Relaxed structures from a DFT study of O on C's site next to a vacancy of Si in SiC (P63mc)

They can include metastable forms and reference structures, such as a clean host or a free molecule. Learned potentials proposed many of the starting structures, and made any amorphous part.

A periodic cell (C199OSi199, net moment 2 μB), relaxed in DD-r2SCAN (15.1% exact exchange):
399
Lattice="15.3472 0 0 -7.6736 13.2911 0 0 0 20.0951" pbc="T T T"
Si 3.069 0 -0.001
Si 6.139 0 -0.001
Si 12.277 0 -0.002
Si 15.346 0 0
Si 1.534 2.658 0
Si 4.603 2.659 -0.002
Si 13.811 2.657 -0.001
Si -3.07 5.316 -0.002
Si -0.001 5.316 -0.002
Si 3.069 5.317 -0.001
Si 6.138 5.317 -0.002
Si 9.208 5.316 -0.001
Si -4.605 7.975 -0.001
Si 1.535 7.975 -0.002
Si 4.604 7.975 0
Si 7.673 7.975 -0.001
Si -6.139 10.633 -0.001
Si -3.07 10.633 -0.001
Si 0 10.634 -0.002
Si 3.07 10.634 -0.001
Si 6.138 10.634 0
C 3.068 0.001 1.884
C 6.138 0.001 1.885
C 9.207 0.001 1.885
C 12.275 0.002 1.886
C 15.344 0 1.887
C 1.533 2.659 1.884
C 4.602 2.659 1.884
C 7.671 2.659 1.884
C 10.741 2.659 1.885
C 13.81 2.658 1.885
C -0.001 5.317 1.883
C 3.068 5.318 1.884
C 6.137 5.318 1.884
C 9.207 5.317 1.885
C 12.276 5.317 1.884
C -4.605 7.975 1.884
C -1.536 7.975 1.883
C 1.533 7.976 1.883
C 4.603 7.976 1.884
C 7.672 7.976 1.884
C -6.14 10.633 1.884
C -3.07 10.633 1.884
C -0.001 10.635 1.884
C 3.068 10.635 1.885
C 6.137 10.636 1.887
Si -0.002 1.773 2.513
Si 3.067 1.773 2.512
Si 6.136 1.773 2.511
Si 9.206 1.774 2.51
Si 12.276 1.772 2.514
Si -1.536 4.431 2.511
Si 1.533 4.431 2.512
Si 4.602 4.432 2.512
Si 7.671 4.433 2.511
Si 10.741 4.431 2.512
Si -3.071 7.089 2.511
Si -0.001 7.089 2.511
Si 3.068 7.09 2.512
Si 6.137 7.091 2.512
Si 9.207 7.091 2.511
Si -4.606 9.748 2.512
Si -1.536 9.747 2.511
Si 1.533 9.747 2.511
Si 4.603 9.748 2.513
Si 7.672 9.749 2.513
Si -6.141 12.405 2.513
Si -3.072 12.405 2.511
Si -0.001 12.406 2.512
Si 3.068 12.407 2.514
Si 6.133 12.408 2.519
C -0.003 1.773 4.403
C 3.066 1.773 4.403
C 6.134 1.774 4.402
C 9.203 1.775 4.405
C 12.272 1.774 4.409
C -1.537 4.432 4.401
C 1.532 4.431 4.403
C 4.601 4.432 4.402
C 7.67 4.433 4.402
C 10.74 4.431 4.407
C -3.071 7.089 4.403
C -0.001 7.089 4.402
C 3.068 7.09 4.403
C 6.136 7.092 4.403
C 9.206 7.091 4.402
C -4.606 9.748 4.402
C -1.536 9.748 4.403
C 1.532 9.748 4.401
C 4.602 9.75 4.403
C 7.672 9.75 4.401
C -6.142 12.405 4.401
C -3.073 12.406 4.402
C -0.002 12.408 4.407
C 3.065 12.409 4.409
C 6.127 12.412 4.416
Si 3.064 0 5.024
Si 6.133 0.002 5.021
Si 9.205 0.004 5.019
Si 12.266 0.007 5.041
Si 15.344 0.001 5.028
Si -1.535 2.661 5.024
Si 1.53 2.659 5.026
Si 4.598 2.66 5.023
Si 7.666 2.663 5.02
Si 10.738 2.66 5.019
Si -3.07 5.318 5.022
Si -0.002 5.317 5.023
Si 3.066 5.318 5.024
Si 6.134 5.321 5.023
Si 9.204 5.321 5.021
Si -4.606 7.976 5.023
Si -1.535 7.975 5.023
Si 1.533 7.976 5.023
Si 4.602 7.978 5.026
Si 7.671 7.979 5.024
Si -6.141 10.634 5.025
Si -3.072 10.633 5.023
Si -0.001 10.632 5.022
Si 3.067 10.632 5.024
Si 6.137 10.635 5.028
C 3.065 0 6.907
C 6.132 0.002 6.906
C 9.201 0.009 6.923
C 1.528 2.657 6.91
C 4.598 2.66 6.907
C 7.664 2.664 6.906
C 10.732 2.66 6.923
C 13.807 2.659 6.901
C -0.003 5.316 6.907
C 3.066 5.319 6.908
C 6.134 5.321 6.907
C 9.203 5.321 6.906
C 12.274 5.314 6.909
C -4.605 7.975 6.907
C -1.535 7.975 6.908
C 1.533 7.977 6.907
C 4.602 7.981 6.91
C 7.671 7.979 6.907
C -6.139 10.633 6.908
C -3.07 10.633 6.907
C 0 10.637 6.909
C 3.066 10.637 6.901
C 6.139 10.64 6.903
C 7.668 13.288 6.903
C 12.25 0.016 6.966
Si 1.526 0.883 7.544
Si 4.595 0.888 7.535
Si 7.654 0.895 7.531
Si 10.714 0.903 7.505
Si -0.006 3.543 7.541
Si 3.061 3.546 7.538
Si 12.283 3.542 7.528
Si 6.127 3.551 7.535
Si 9.191 3.557 7.531
Si -1.535 6.201 7.535
Si 1.531 6.205 7.537
Si 4.599 6.209 7.538
Si 7.667 6.209 7.535
Si 10.741 6.204 7.535
Si -3.07 8.861 7.536
Si 0.001 8.861 7.535
Si 3.067 8.867 7.541
Si 6.137 8.869 7.544
Si 9.207 8.862 7.538
Si -4.606 11.519 7.538
Si -1.537 11.52 7.535
Si 1.539 11.516 7.528
Si 7.671 11.52 7.541
Si 13.815 0.888 7.562
Si 4.604 11.516 7.562
O 10.473 1.042 9.304
C 1.549 0.88 9.431
C 4.605 0.889 9.425
C 7.662 0.896 9.422
C 13.955 0.956 9.386
C 3.063 3.546 9.427
C 6.129 3.55 9.425
C 9.194 3.549 9.422
C 12.256 3.505 9.417
C -0.006 3.554 9.43
C -1.54 6.195 9.425
C 1.531 6.205 9.426
C 4.6 6.207 9.427
C 7.672 6.2 9.425
C 10.742 6.198 9.425
C -3.067 8.859 9.426
C 0.004 8.869 9.425
C 3.058 8.861 9.43
C 6.151 8.852 9.431
C 9.214 8.856 9.427
C 4.615 11.36 9.386
C -4.598 11.517 9.427
C -1.531 11.522 9.425
C 7.685 11.512 9.429
C 1.558 11.557 9.417
Si 6.127 0.001 10.049
Si 9.161 0.006 10.039
Si 1.527 2.653 10.047
Si 4.595 2.661 10.048
Si 10.714 2.696 10.039
Si 3.066 5.319 10.048
Si 6.132 5.323 10.048
Si 9.202 5.327 10.049
Si 12.271 5.308 10.047
Si -4.602 7.974 10.048
Si -1.535 7.975 10.047
Si 4.605 7.984 10.047
Si 7.677 7.973 10.05
Si -6.134 10.63 10.049
Si -3.068 10.631 10.048
Si 0.005 10.643 10.047
Si -4.601 13.289 10.05
Si 13.809 2.637 10.064
Si 7.654 2.67 10.052
Si 0 5.317 10.051
Si 1.535 7.975 10.051
Si 3.086 10.646 10.064
Si 6.148 10.641 10.061
Si 7.671 13.279 10.061
C 6.143 0.001 11.929
C 9.232 0.017 11.893
C 10.74 2.63 11.893
C -1.532 2.661 11.937
C 1.534 2.657 11.932
C 4.603 2.659 11.931
C 7.67 2.66 11.93
C 0 5.317 11.933
C 3.068 5.317 11.932
C 6.138 5.317 11.931
C 9.209 5.312 11.929
C 12.279 5.308 11.926
C -4.6 7.971 11.931
C -1.532 7.973 11.93
C 1.534 7.974 11.933
C 4.605 7.976 11.932
C 7.679 7.97 11.934
C -6.132 10.629 11.934
C -3.064 10.631 11.931
C 0.007 10.636 11.926
C 3.068 10.629 11.937
C 6.151 10.625 11.939
C -7.661 13.285 11.939
C -4.597 13.289 11.934
C 4.622 13.281 12.044
Si 12.292 1.742 12.533
Si 10.745 4.422 12.547
Si 0.008 12.408 12.547
Si 3.103 12.408 12.533
Si 6.138 12.406 12.544
Si 0 1.764 12.56
Si 3.068 1.77 12.56
Si 6.135 1.774 12.56
Si 9.206 1.774 12.555
Si -1.531 4.425 12.562
Si 1.534 4.428 12.56
Si 4.602 4.432 12.56
Si 7.671 4.433 12.56
Si -3.067 7.085 12.558
Si 0.003 7.087 12.562
Si 3.071 7.09 12.56
Si 6.14 7.091 12.56
Si 9.211 7.087 12.562
Si -4.6 9.745 12.561
Si -1.531 9.747 12.558
Si 1.542 9.746 12.562
Si 7.678 9.745 12.563
Si 4.611 9.75 12.56
Si -6.135 12.402 12.563
Si -3.067 12.403 12.562
C 6.14 1.773 14.448
C 9.211 1.771 14.441
C 12.278 1.781 14.445
C -1.532 4.431 14.45
C 4.605 4.43 14.45
C 7.674 4.43 14.448
C 10.744 4.422 14.437
C -3.067 7.085 14.448
C -1.531 9.747 14.448
C 1.536 9.744 14.45
C 0.007 12.409 14.437
C 3.062 12.401 14.445
C 0.001 1.77 14.452
C 3.071 1.771 14.451
C 1.536 4.429 14.451
C 0.002 7.088 14.451
C 3.071 7.088 14.451
C 6.14 7.088 14.451
C 9.212 7.085 14.45
C -4.599 9.744 14.451
C 4.607 9.747 14.452
C 7.68 9.742 14.453
C -6.132 12.402 14.453
C -3.065 12.404 14.45
C 6.153 12.397 14.456
Si 4.609 13.289 15.048
Si 6.143 0 15.067
Si 1.534 2.656 15.071
Si 4.603 2.658 15.071
Si 7.675 2.657 15.068
Si 10.75 2.654 15.067
Si 13.811 2.656 15.068
Si -3.067 5.312 15.066
Si 0.001 5.315 15.071
Si 3.069 5.316 15.071
Si 6.139 5.317 15.071
Si 9.21 5.313 15.067
Si -4.601 7.973 15.07
Si -1.532 7.973 15.069
Si 1.536 7.974 15.071
Si 4.606 7.977 15.071
Si 7.676 7.973 15.072
Si -6.136 10.631 15.072
Si -3.066 10.632 15.07
Si 0.005 10.633 15.066
Si 3.071 10.635 15.068
Si 6.145 10.634 15.071
Si -7.671 13.286 15.071
Si -4.602 13.29 15.072
Si 1.542 13.288 15.067
C 12.279 -0.001 16.946
C 0.003 0 16.958
C 3.072 0 16.956
C 6.142 0 16.952
C 9.209 0.001 16.953
C -1.534 2.657 16.955
C 1.536 2.658 16.956
C 4.605 2.658 16.955
C 7.675 2.658 16.953
C 10.742 2.657 16.953
C 0.001 5.316 16.956
C 3.07 5.316 16.955
C 6.14 5.316 16.955
C 9.21 5.314 16.952
C 12.277 5.314 16.952
C -4.603 7.973 16.955
C -1.534 7.974 16.954
C 1.536 7.975 16.956
C 4.605 7.974 16.956
C 7.675 7.973 16.956
C -6.137 10.632 16.957
C -3.068 10.632 16.955
C 0.001 10.635 16.952
C 3.071 10.632 16.955
C 6.141 10.63 16.958
Si 1.535 0.885 17.585
Si 4.606 0.885 17.582
Si 7.676 0.886 17.582
Si 10.747 0.884 17.578
Si 13.812 0.884 17.58
Si 0 3.543 17.583
Si 3.069 3.544 17.583
Si 6.139 3.544 17.582
Si 9.21 3.543 17.582
Si 12.278 3.542 17.581
Si -1.535 6.201 17.581
Si 1.535 6.202 17.583
Si 4.604 6.203 17.583
Si 7.675 6.202 17.582
Si 10.744 6.201 17.582
Si -3.069 8.86 17.583
Si 0.001 8.861 17.581
Si 3.071 8.862 17.583
Si 6.14 8.861 17.585
Si 9.209 8.86 17.583
Si -4.603 11.519 17.583
Si -1.533 11.519 17.582
Si 1.537 11.52 17.581
Si 4.606 11.521 17.58
Si 7.674 11.519 17.584
C 1.534 0.886 19.476
C 4.605 0.886 19.473
C 7.673 0.887 19.473
C 10.743 0.886 19.472
C 13.812 0.886 19.473
C -0.001 3.544 19.474
C 3.069 3.545 19.474
C 6.139 3.544 19.473
C 9.208 3.544 19.473
C 12.277 3.544 19.473
C -1.536 6.202 19.473
C 1.534 6.203 19.474
C 4.604 6.203 19.474
C 7.674 6.202 19.473
C 10.743 6.202 19.473
C -3.07 8.861 19.473
C 0 8.862 19.473
C 3.069 8.862 19.474
C 6.139 8.861 19.476
C 9.208 8.86 19.474
C -4.604 11.519 19.474
C -1.535 11.52 19.473
C 1.534 11.52 19.473
C 4.604 11.52 19.473
C 7.674 11.519 19.475
Si 9.209 0.001 20.093
Si 7.673 2.659 20.093
Si 10.743 2.658 20.093
Si -1.535 7.975 20.093

A periodic cell (C199OSi199, charge -1, net moment 1 μB), relaxed in DD-r2SCAN (15.1% exact exchange):
399
Lattice="15.3472 0 0 -7.6736 13.2911 0 0 0 20.0951" pbc="T T T"
Si -0.001 0 -0.001
Si 6.139 0 -0.002
Si 9.208 0 -0.001
Si 12.278 -0.001 -0.001
Si 7.674 2.658 -0.002
Si 3.068 5.317 -0.002
Si 6.138 5.317 -0.001
Si 9.21 5.317 -0.002
Si -4.603 7.974 -0.001
Si -1.536 7.973 -0.001
Si 1.534 7.975 0
Si 4.604 7.975 -0.001
Si 7.673 7.975 0
Si -6.139 10.633 -0.001
Si 0 10.632 -0.001
Si 3.069 10.632 -0.001
Si 6.139 10.633 -0.002
C 0 0 1.885
C 3.069 0 1.883
C 6.139 0 1.883
C 9.208 0 1.885
C -1.535 2.657 1.885
C 1.534 2.657 1.883
C 4.604 2.658 1.883
C 7.674 2.657 1.884
C 10.744 2.657 1.885
C -3.07 5.314 1.884
C -0.001 5.315 1.884
C 3.07 5.316 1.882
C 6.139 5.316 1.883
C 9.209 5.315 1.884
C -4.603 7.973 1.886
C -1.536 7.973 1.885
C 1.534 7.974 1.884
C 4.604 7.974 1.884
C 7.674 7.974 1.884
C -6.139 10.633 1.883
C -3.069 10.634 1.882
C 0 10.633 1.883
C 3.069 10.632 1.884
C 6.139 10.632 1.884
C 4.604 13.289 1.885
Si -0.001 1.772 2.513
Si 3.069 1.772 2.512
Si 6.139 1.772 2.512
Si 9.209 1.772 2.513
Si 12.278 1.771 2.512
Si -1.536 4.43 2.515
Si 1.535 4.43 2.511
Si 4.604 4.431 2.512
Si 7.673 4.43 2.511
Si 10.745 4.43 2.513
Si -3.069 7.083 2.518
Si -0.001 7.088 2.515
Si 3.068 7.088 2.514
Si 6.139 7.088 2.513
Si 9.209 7.088 2.513
Si -4.603 9.747 2.512
Si -1.535 9.746 2.512
Si 1.534 9.745 2.514
Si 4.604 9.745 2.513
Si 7.675 9.746 2.513
Si -6.138 12.404 2.512
Si -3.069 12.405 2.512
Si -0.001 12.404 2.513
Si 3.069 12.403 2.512
Si 6.14 12.403 2.512
C -0.001 1.771 4.407
C 3.07 1.772 4.402
C 6.14 1.772 4.403
C 9.211 1.771 4.407
C 12.278 1.768 4.405
C -1.536 4.427 4.406
C 1.537 4.429 4.397
C 4.605 4.43 4.402
C 7.673 4.429 4.399
C 10.745 4.427 4.405
C -3.069 7.078 4.411
C -0.001 7.087 4.401
C 3.069 7.088 4.403
C 6.14 7.088 4.403
C 9.21 7.087 4.401
C -4.602 9.747 4.399
C -1.535 9.747 4.397
C 1.534 9.745 4.403
C 4.605 9.745 4.403
C 7.675 9.745 4.403
C -6.138 12.404 4.402
C -3.069 12.406 4.402
C 0 12.404 4.402
C 3.069 12.402 4.403
C 6.14 12.402 4.403
Si 3.071 0 5.025
Si 6.139 0 5.025
Si -1.536 2.658 5.022
Si 1.536 2.661 5.025
Si 4.605 2.66 5.024
Si 7.674 2.66 5.024
Si 10.745 2.657 5.021
Si 0.002 5.315 5.027
Si 3.068 5.316 5.026
Si 6.139 5.316 5.025
Si 9.207 5.315 5.021
Si 12.279 5.306 5.045
Si -4.601 7.975 5.025
Si -1.536 7.975 5.031
Si 1.531 7.971 5.031
Si 4.604 7.972 5.026
Si 7.676 7.972 5.027
Si -6.136 10.631 5.025
Si -3.067 10.632 5.026
Si -0.002 10.629 5.027
Si 3.068 10.628 5.025
Si 6.14 10.629 5.025
Si -7.672 13.288 5.023
Si 1.534 13.287 5.023
Si 4.604 13.285 5.022
C 3.07 0.002 6.908
C 6.141 0.002 6.908
C 1.533 2.658 6.908
C 4.606 2.66 6.908
C 7.679 2.659 6.909
C 10.75 2.652 6.923
C 13.807 2.652 6.922
C 0.001 5.308 6.892
C 3.069 5.316 6.907
C 6.142 5.316 6.907
C 9.21 5.313 6.896
C -4.598 7.977 6.896
C -1.542 7.979 6.893
C 1.53 7.971 6.911
C 4.605 7.972 6.909
C 7.678 7.972 6.91
C -6.136 10.632 6.907
C -3.069 10.637 6.907
C -0.001 10.632 6.907
C 3.069 10.628 6.908
C 6.141 10.629 6.908
C -7.672 13.288 6.907
C 1.535 13.288 6.907
C 4.605 13.283 6.908
C 12.282 5.291 6.955
Si 1.536 0.887 7.537
Si 4.605 0.888 7.537
Si 7.675 0.886 7.536
Si 10.743 0.87 7.535
Si 13.815 0.872 7.535
Si 3.069 3.548 7.537
Si 6.141 3.547 7.536
Si 12.281 3.525 7.507
Si 0 3.557 7.53
Si 9.212 3.553 7.529
Si 4.604 6.199 7.539
Si 7.681 6.199 7.542
Si 10.747 6.207 7.542
Si -3.064 8.857 7.54
Si 3.064 8.853 7.54
Si 6.142 8.855 7.539
Si 9.218 8.857 7.543
Si -4.601 11.519 7.538
Si -1.533 11.518 7.539
Si 1.532 11.512 7.538
Si 4.604 11.508 7.537
Si 7.678 11.514 7.537
Si -1.515 6.216 7.596
Si 1.525 6.197 7.55
Si -0.011 8.853 7.552
O 12.275 3.235 9.302
C 1.532 0.891 9.426
C 4.606 0.89 9.426
C 7.68 0.89 9.426
C 10.748 0.878 9.425
C 13.81 0.879 9.424
C 3.064 3.545 9.425
C 6.151 3.544 9.426
C 9.257 3.547 9.419
C -0.041 3.551 9.415
C 1.556 6.19 9.433
C 4.613 6.199 9.427
C 7.672 6.194 9.43
C -1.414 6.286 9.364
C 10.582 6.308 9.363
C -3.063 8.875 9.424
C 0.007 8.892 9.434
C 3.071 8.857 9.428
C 6.143 8.857 9.428
C 9.209 8.877 9.43
C -4.603 11.527 9.427
C -1.531 11.529 9.427
C 1.542 11.527 9.426
C 4.606 11.512 9.426
C 7.672 11.522 9.425
Si 3.07 0.004 10.047
Si 6.14 0.003 10.048
Si -1.515 2.631 10.043
Si 10.733 2.623 10.049
Si 1.519 2.666 10.045
Si 4.604 2.66 10.048
Si 7.688 2.659 10.049
Si -0.054 5.357 10.037
Si -1.535 7.934 10.034
Si 1.522 7.969 10.043
Si 4.605 7.971 10.047
Si 7.685 7.973 10.049
Si -6.136 10.638 10.05
Si -3.064 10.633 10.047
Si 0.004 10.637 10.049
Si 3.068 10.626 10.048
Si 6.143 10.626 10.048
Si -7.668 13.286 10.049
Si 3.071 5.321 10.05
Si 6.142 5.318 10.052
Si 9.227 5.32 10.074
Si -4.581 7.986 10.062
Si 1.533 13.285 10.051
Si 4.607 13.274 10.053
C -0.003 0.004 11.93
C 3.068 0.006 11.931
C 6.14 0.005 11.931
C 9.21 0.002 11.931
C 1.527 2.664 11.926
C 4.604 2.662 11.931
C 7.68 2.663 11.929
C 10.766 2.667 11.902
C 13.785 2.671 11.896
C -0.007 5.319 11.928
C 3.07 5.316 11.934
C 6.138 5.315 11.935
C 9.206 5.315 11.943
C -4.603 7.983 11.938
C -1.537 7.978 11.93
C 1.532 7.975 11.932
C 4.604 7.974 11.932
C 7.676 7.975 11.933
C -6.138 10.639 11.934
C -3.069 10.639 11.932
C 0 10.64 11.934
C 3.069 10.632 11.932
C 6.14 10.632 11.932
C 4.604 13.287 11.932
C 12.259 5.319 12.048
Si -0.011 1.784 12.545
Si 9.218 1.778 12.55
Si -1.588 4.475 12.528
Si 10.785 4.466 12.547
Si -3.068 7.044 12.535
Si 3.064 1.778 12.556
Si 6.141 1.776 12.558
Si 12.277 1.774 12.557
Si 1.517 4.444 12.552
Si 4.601 4.435 12.561
Si 7.68 4.438 12.564
Si -0.015 7.087 12.551
Si 3.063 7.089 12.557
Si 6.141 7.089 12.559
Si 9.22 7.089 12.559
Si -4.6 9.744 12.561
Si -1.537 9.735 12.554
Si 1.53 9.743 12.557
Si 4.604 9.744 12.559
Si 7.678 9.745 12.559
Si -6.139 12.408 12.56
Si -3.069 12.406 12.558
Si -0.001 12.405 12.561
Si 3.069 12.401 12.56
Si 6.14 12.403 12.56
C -0.007 1.775 14.438
C 3.067 1.776 14.447
C 6.139 1.775 14.448
C 9.211 1.773 14.441
C 12.276 1.775 14.445
C 1.535 4.433 14.447
C 4.604 9.747 14.45
C -3.07 12.409 14.45
C 3.07 12.405 14.45
C 6.138 12.405 14.449
C -1.52 4.42 14.452
C 4.603 4.432 14.452
C 7.668 4.431 14.453
C 10.719 4.416 14.463
C -3.071 7.111 14.46
C -0.003 7.089 14.451
C 3.068 7.09 14.45
C 6.139 7.09 14.451
C 9.21 7.088 14.453
C 1.534 9.748 14.45
C 7.674 9.748 14.451
C -4.606 9.754 14.453
C -1.534 9.753 14.45
C -6.141 12.409 14.45
C 0 12.408 14.451
Si 12.275 5.318 15.029
Si -0.002 0.005 15.065
Si 3.069 0.003 15.068
Si 6.139 0.002 15.069
Si 9.209 0.002 15.066
Si 12.277 0.004 15.068
Si -1.535 2.67 15.067
Si 1.53 2.664 15.062
Si 4.603 2.661 15.068
Si 7.675 2.661 15.066
Si 10.739 2.666 15.072
Si -0.007 5.313 15.065
Si 3.066 5.318 15.067
Si 6.138 5.317 15.07
Si 9.21 5.312 15.072
Si -4.596 7.976 15.07
Si -1.543 7.976 15.068
Si 1.528 7.972 15.067
Si 4.603 7.974 15.069
Si 7.678 7.973 15.069
Si -6.138 10.634 15.069
Si -3.069 10.633 15.068
Si -0.003 10.633 15.068
Si 3.068 10.632 15.069
Si 6.139 10.632 15.069
C -3.071 5.317 16.943
C -0.002 0.002 16.952
C 3.069 0.002 16.954
C 6.139 0.002 16.955
C 9.209 0.001 16.953
C 12.277 0 16.954
C 1.532 2.659 16.951
C 4.603 2.659 16.954
C 7.675 2.658 16.953
C 10.743 2.654 16.959
C 13.811 2.656 16.956
C 0.001 5.319 16.957
C 3.068 5.318 16.955
C 6.138 5.318 16.957
C 9.205 5.319 16.961
C -4.608 7.978 16.96
C -1.533 7.978 16.959
C 1.534 7.976 16.956
C 4.604 7.976 16.955
C 7.673 7.976 16.957
C -6.14 10.635 16.956
C -3.07 10.635 16.956
C 0 10.634 16.955
C 3.069 10.633 16.955
C 6.138 10.634 16.955
Si 1.533 0.888 17.58
Si 4.604 0.887 17.581
Si 7.674 0.887 17.581
Si 10.743 0.887 17.584
Si 13.811 0.889 17.582
Si -0.003 3.547 17.579
Si 3.067 3.545 17.579
Si 6.139 3.545 17.581
Si 9.21 3.546 17.582
Si 12.277 3.55 17.577
Si -1.539 6.202 17.576
Si 1.531 6.203 17.582
Si 4.603 6.203 17.582
Si 7.674 6.204 17.584
Si 10.746 6.202 17.577
Si -3.07 8.86 17.582
Si -0.002 8.86 17.583
Si 3.068 8.86 17.582
Si 6.139 8.861 17.582
Si 9.209 8.861 17.584
Si -4.604 11.519 17.581
Si -1.535 11.519 17.581
Si 1.534 11.52 17.581
Si 4.604 11.52 17.581
Si 7.673 11.521 17.581
C 1.534 0.886 19.472
C 4.604 0.886 19.473
C 7.674 0.886 19.473
C 10.743 0.885 19.476
C 13.812 0.885 19.475
C -0.001 3.544 19.473
C 3.068 3.544 19.472
C 6.139 3.544 19.473
C 9.208 3.544 19.475
C 12.277 3.544 19.473
C -1.536 6.202 19.472
C 1.534 6.203 19.475
C 4.604 6.203 19.473
C 7.673 6.203 19.476
C 10.743 6.202 19.473
C -3.07 8.862 19.475
C 0 8.861 19.476
C 3.069 8.861 19.474
C 6.138 8.861 19.474
C 9.207 8.861 19.476
C -4.605 11.52 19.473
C -1.535 11.52 19.473
C 1.535 11.519 19.473
C 4.604 11.519 19.474
C 7.673 11.52 19.473
Si 3.069 0 20.093
Si -1.536 2.659 20.093
Si 1.533 2.658 20.093
Si 4.604 2.659 20.093
Si 10.744 2.659 20.093
Si -3.07 5.317 20.093
Si -0.002 5.317 20.093
Si -3.07 10.633 20.093
